Relaxed surfaces of MoBe6LiHg32Se40 (P-4)

Miller indices refer to the conventional cell with roughly a = 13.3 Å, c = 12.0 Å. A slab's termination, or an adsorbate's site, needn't be the most stable one. Unless it was free, the lattice is the bulk crystal's, which may come from another functional.

A (100) slab (6 Be, 32 Hg, 1 Li, 1 Mo and 40 Se atoms, net moment 0.8 μB), relaxed in r2SCAN+rVV10 with the first 28 atoms held:
80
Lattice="11.9777 0 0 0 13.3054 0 0 0 27.1888" pbc="T T F"
Be 2.978 0 11.391
Be 8.977 0 11.391
Be 0 6.653 11.391
Li 5.988 6.653 11.391
Se 10.707 4.888 11.97
Se 1.74 11.534 11.989
Se 7.758 11.534 12.016
Se 4.616 4.753 12.109
Hg 5.956 2.551 12.58
Hg 11.976 2.637 12.617
Hg 2.97 9.179 12.595
Hg 9.06 9.271 12.772
Se 4.3 0.54 13.125
Se 10.235 0.671 13.141
Se 1.27 7.231 13.156
Se 7.362 7.37 13.291
Hg 11.94 12.088 13.82
Hg 9.007 5.448 13.917
Hg 5.992 11.919 13.931
Hg 2.917 5.273 14.01
Se 7.493 3.355 14.639
Se 4.485 9.9 14.689
Se 1.412 3.24 14.793
Se 10.566 10.054 14.804
Hg 8.8 1.196 15.35
Hg 3.107 1.29 15.358
Hg 0.003 7.879 15.408
Hg 6.022 7.841 15.493
Se 1.033 10.124 7.615
Se 10.219 3.168 7.68
Se 4.411 3.302 7.66
Se 7.228 9.933 7.741
Hg 7.582 12.503 7.757
Hg 6.256 1.456 7.939
Hg 6.083 4.944 8.413
Hg 2.754 11.699 8.411
Hg 11.813 4.826 8.489
Hg 2.416 8.501 9.031
Hg 9.013 8.929 9.127
Hg 11.463 1.444 9.152
Se 7.804 6.226 9.538
Se 10.017 12.616 9.51
Se 4.42 12.941 9.698
Se 1.508 6.068 9.789
Hg 3.372 3.635 10.173
Hg 6.003 10.724 10.224
Hg 11.928 10.979 10.187
Hg 8.871 3.889 10.297
Se 4.519 8.551 10.501
Se 1.627 1.695 10.651
Se 7.597 1.68 10.669
Se 10.83 8.538 10.812
Se 1.388 12.602 16.047
Se 4.235 5.986 16.144
Se 10.22 6.055 16.239
Se 7.291 12.523 16.156
Hg 6.184 4.323 16.77
Hg 3.294 10.854 16.875
Hg 0.028 4.29 17.001
Hg 8.955 10.502 17.026
Se 4.956 1.707 17.202
Se 10.571 1.937 17.305
Se 1.883 8.419 17.257
Se 7.557 8.396 17.557
Mo 0.002 0.076 17.913
Be 3.085 6.6 18.023
Be 6.166 13.142 18.034
Be 8.965 6.67 18.112
Hg 3.115 2.954 18.403
Se 7.564 5.022 18.819
Hg 11.921 8.125 18.807
Se 10.611 11.719 18.762
Se 1.704 4.97 18.856
Se 4.621 11.755 18.875
Hg 8.066 2.566 19.043
Hg 5.028 9.264 19.151
Se 1.483 0.745 19.496
Se 7.548 0.24 19.629
Se 4.394 6.957 19.681
Se 9.985 7.253 19.937

A (100) slab (6 Be, 32 Hg, 1 Li, 1 Mo and 40 Se atoms, net moment 2 μB), relaxed in r2SCAN+rVV10 with the first 28 atoms held:
80
Lattice="11.9777 0 0 0 13.3054 0 0 0 27.8001" pbc="T T F"
Se 10.707 4.888 11.884
Se 1.74 11.534 11.904
Se 7.758 11.534 11.931
Se 4.616 4.753 12.024
Hg 5.956 2.551 12.495
Hg 11.976 2.637 12.532
Hg 2.97 9.179 12.51
Hg 9.06 9.271 12.687
Se 4.3 0.54 13.04
Se 10.235 0.671 13.056
Se 1.27 7.231 13.071
Se 7.362 7.37 13.206
Hg 11.94 12.088 13.735
Hg 9.007 5.448 13.832
Hg 5.992 11.919 13.846
Hg 2.917 5.273 13.925
Se 7.493 3.355 14.554
Se 4.485 9.9 14.604
Se 1.412 3.24 14.708
Se 10.566 10.054 14.719
Hg 8.8 1.196 15.265
Hg 3.107 1.29 15.273
Hg 0.003 7.879 15.323
Hg 6.022 7.841 15.408
Se 1.385 12.599 16.104
Se 4.22 6.028 16.188
Se 10.238 6.056 16.187
Se 7.217 12.625 16.2
Se 10.392 3.083 7.531
Se 4.232 3.182 7.515
Se 1.102 10.106 7.533
Se 7.201 9.801 7.733
Hg 11.827 4.93 8.294
Hg 2.768 11.759 8.3
Hg 8.843 11.444 8.419
Hg 6.069 2.214 8.847
Se 7.213 5.721 8.884
Hg 2.602 8.568 8.938
Hg 0.022 1.825 9.021
Hg 8.507 7.901 9.114
Se 4.479 12.919 9.613
Se 1.482 6.162 9.662
Se 10.465 12.793 9.666
Hg 3.595 4.111 9.777
Hg 8.945 4.283 10.051
Hg 5.947 10.701 10.139
Hg 0 10.572 10.157
Se 4.598 8.471 10.515
Se 7.817 1.819 10.642
Se 10.632 8.36 10.632
Se 1.848 1.832 10.741
Li 6.187 6.471 11.117
Be 0.029 6.653 11.324
Be 3.022 13.28 11.305
Be 9.022 13.273 11.332
Hg 5.773 3.928 16.468
Hg 3.271 10.813 16.795
Hg 0.007 4.17 16.914
Hg 9.096 10.896 16.937
Se 1.826 8.446 17.209
Se 10.494 1.874 17.343
Se 7.753 8.46 17.316
Se 4.712 1.682 17.364
Be 2.952 6.626 17.967
Be 9.12 6.744 18.039
Mo 11.943 13.298 17.966
Be 6.028 13.154 18.098
Se 7.836 4.785 18.31
Hg 2.582 2.65 18.687
Hg 5.733 9.364 18.678
Se 1.625 5.024 18.791
Hg 11.802 8.428 18.762
Se 10.799 11.381 18.835
Se 4.57 11.633 18.861
Hg 8.063 2.345 19.07
Hg 5.936 5.918 19.393
Se 1.379 0.588 19.747
Se 7.262 0.181 19.82
Se 4.07 7.442 19.765
Se 9.986 7.254 19.906

A (001) slab (6 Be, 32 Hg, 1 Li, 1 Mo and 40 Se atoms, net moment 1 μB), relaxed in r2SCAN+rVV10 with the first 30 atoms held:
80
Lattice="13.3052 0 0 0 13.3054 0 0 0 26.5656" pbc="T T F"
Se 11.546 0.681 11.537
Se 1.759 12.625 11.537
Se 8.552 5.935 11.681
Se 4.753 7.37 11.681
Se 3.405 3.355 11.813
Se 9.9 9.95 11.813
Se 12.766 4.919 11.998
Se 0.539 8.387 11.998
Se 7.278 1.771 12.078
Se 6.028 11.534 12.078
Hg 2.694 1.196 13.12
Hg 10.611 12.11 13.12
Hg 12.016 2.686 13.191
Hg 1.29 10.62 13.191
Be 6.653 0 13.297
Hg 4.127 5.448 13.327
Be 0 6.653 13.32
Hg 9.179 7.857 13.327
Hg 8.033 4.034 13.38
Hg 5.272 9.271 13.38
Se 4.903 0.671 14.555
Se 1.772 6.056 14.558
Se 11.533 7.25 14.558
Se 8.402 12.634 14.555
Se 0.707 1.854 14.912
Se 10.065 3.251 14.885
Se 3.24 10.054 14.885
Se 12.598 11.451 14.912
Se 6.074 4.888 15.027
Se 7.231 8.417 15.027
Hg 12.578 4.65 6.73
Hg 0.728 8.656 6.73
Be 0 6.653 8.137
Hg 8.009 4.112 8.506
Hg 5.297 9.193 8.506
Se 5.03 0.551 8.587
Hg 2.68 1.226 8.596
Se 1.928 5.948 8.597
Se 11.377 7.357 8.597
Hg 10.625 12.08 8.596
Se 8.275 12.754 8.587
Se 10.305 3.244 8.717
Se 5.673 4.778 8.653
Se 7.632 8.528 8.653
Se 3.001 10.061 8.717
Se 0.327 1.81 8.971
Se 12.979 11.496 8.971
Li 6.653 6.653 10.146
Hg 5.492 2.679 10.244
Hg 7.813 10.626 10.244
Be 0 0 10.311
Hg 9.159 1.366 10.263
Hg 1.308 4 10.279
Hg 10.757 5.42 10.318
Hg 2.548 7.885 10.318
Hg 11.997 9.306 10.279
Hg 4.146 11.94 10.263
Mo 0 0 16.331
Hg 9.175 1.19 16.263
Hg 5.342 2.645 16.306
Hg 1.31 4.153 16.345
Hg 10.71 5.411 16.318
Be 6.653 6.653 16.316
Hg 2.595 7.894 16.318
Hg 11.995 9.152 16.345
Hg 7.964 10.66 16.306
Hg 4.13 12.116 16.263
Se 11.499 0.553 17.644
Se 8.312 5.809 17.639
Se 4.994 7.497 17.639
Se 1.806 12.752 17.644
Se 3.174 2.981 17.915
Se 10.132 10.324 17.915
Be 6.653 0 18.007
Se 7.338 1.909 18.048
Hg 4.088 5.258 18.027
Se 12.891 5.54 17.983
Se 0.415 7.765 17.983
Hg 9.217 8.048 18.027
Se 5.967 11.396 18.048
